Relaxed structures: HfNbRh6

One point defect at a time was put into HfNbRh6: Hf-on-Nb antisite; Hf-on-Rh antisite (site 1 of 2); Hf vacancy. The perfect cell has 32 atoms. Its lattice was held, and the atoms relaxed.

A neutral Hf-on-Nb antisite in HfNbRh6 (P4/mmm), 32-atom cell, relaxed in r2SCAN:
{"group": "I4/mmm", "cell": {"a": 7.785, "c": 15.54}, "sites": [["Hf", "2a", 0, 0, 0], ["Hf", "4c", 0, 0.5, 0], ["Hf", "4d", 0, 0.5, 0.25], ["Nb", "2b", 0, 0, 0.5], ["Nb", "4e", 0, 0, 0.249], ["Rh", "8f", 0.25, 0.25, 0.25], ["Rh", "8h", 0.2473, 0.2473, 0.5], ["Rh", "16n", 0, 0.2455, 0.3746], ["Rh", "16n", 0, 0.2485, 0.1262]]}

A neutral Hf-on-Nb antisite in HfNbRh6 (P4/mmm), 32-atom cell, relaxed in PBEsol:
{"group": "I4/mmm", "cell": {"a": 7.743, "c": 15.456}, "sites": [["Hf", "2a", 0, 0, 0], ["Hf", "4c", 0, 0.5, 0], ["Hf", "4d", 0, 0.5, 0.25], ["Nb", "2b", 0, 0, 0.5], ["Nb", "4e", 0, 0, 0.2491], ["Rh", "8f", 0.25, 0.25, 0.25], ["Rh", "8h", 0.2473, 0.2473, 0.5], ["Rh", "16n", 0, 0.2455, 0.3746], ["Rh", "16n", 0, 0.2485, 0.1262]]}

A neutral Hf-on-Rh antisite (site 1 of 2) in HfNbRh6 (P4/mmm), 32-atom cell, relaxed in r2SCAN:
{"group": "Fmmm", "cell": {"a": 11.009, "b": 11.009, "c": 15.54}, "sites": [["Hf", "4a", 0, 0, 0], ["Hf", "8d", 0.25, 0, 0.25], ["Hf", "8g", 0.2352, 0, 0.5], ["Nb", "8c", 0, 0.25, 0.25], ["Nb", "8h", 0, 0.2354, 0.5], ["Rh", "4b", 0, 0, 0.5], ["Rh", "8e", 0.25, 0.25, 0], ["Rh", "8f", 0.25, 0.25, 0.25], ["Rh", "8i", 0, 0, 0.2469], ["Rh", "32p", 0.1228, 0.1272, 0.3732], ["Rh", "32p", 0.1245, 0.1279, 0.1227]]}

A neutral Hf-on-Rh antisite (site 1 of 2) in HfNbRh6 (P4/mmm), 32-atom cell, relaxed in PBEsol:
{"group": "Fmmm", "cell": {"a": 10.95, "b": 10.95, "c": 15.456}, "sites": [["Hf", "4a", 0, 0, 0], ["Hf", "8d", 0.25, 0, 0.25], ["Hf", "8g", 0.2359, 0, 0.5], ["Nb", "8c", 0, 0.25, 0.25], ["Nb", "8h", 0, 0.2361, 0.5], ["Rh", "4b", 0, 0, 0.5], ["Rh", "8e", 0.25, 0.25, 0], ["Rh", "8f", 0.25, 0.25, 0.25], ["Rh", "8i", 0, 0, 0.247], ["Rh", "32p", 0.1228, 0.1271, 0.3733], ["Rh", "32p", 0.1246, 0.128, 0.1231]]}

A neutral Hf vacancy in HfNbRh6 (P4/mmm), 32-atom cell, relaxed in r2SCAN:
{"group": "I4/mmm", "cell": {"a": 7.785, "c": 15.54}, "sites": [["Hf", "2b", 0, 0, 0.5], ["Hf", "4e", 0, 0, 0.2505], ["Nb", "4c", 0, 0.5, 0], ["Nb", "4d", 0, 0.5, 0.25], ["Rh", "8f", 0.25, 0.25, 0.25], ["Rh", "8h", 0.2441, 0.2441, 0], ["Rh", "16n", 0, 0.2504, 0.1234], ["Rh", "16n", 0, 0.2545, 0.3755]]}

A neutral Hf vacancy in HfNbRh6 (P4/mmm), 32-atom cell, relaxed in PBEsol:
{"group": "I4/mmm", "cell": {"a": 7.743, "c": 15.456}, "sites": [["Hf", "2b", 0, 0, 0.5], ["Hf", "4e", 0, 0, 0.2505], ["Nb", "4c", 0, 0.5, 0], ["Nb", "4d", 0, 0.5, 0.25], ["Rh", "8f", 0.25, 0.25, 0.25], ["Rh", "8h", 0.2436, 0.2436, 0], ["Rh", "16n", 0, 0.25, 0.1232], ["Rh", "16n", 0, 0.2546, 0.3755]]}
